Relaxed crystal structures

AgSbTe (Pnma), relaxed in r2SCAN+rVV10:
{"group": "Pnma", "cell": {"a": 13.313, "b": 4.535, "c": 6.482}, "sites": [["Ag", "4c", 0.172, 0.25, 0.074], ["Sb", "4c", 0.021, 0.25, 0.3646], ["Te", "4c", 0.1637, 0.75, 0.8368]]}
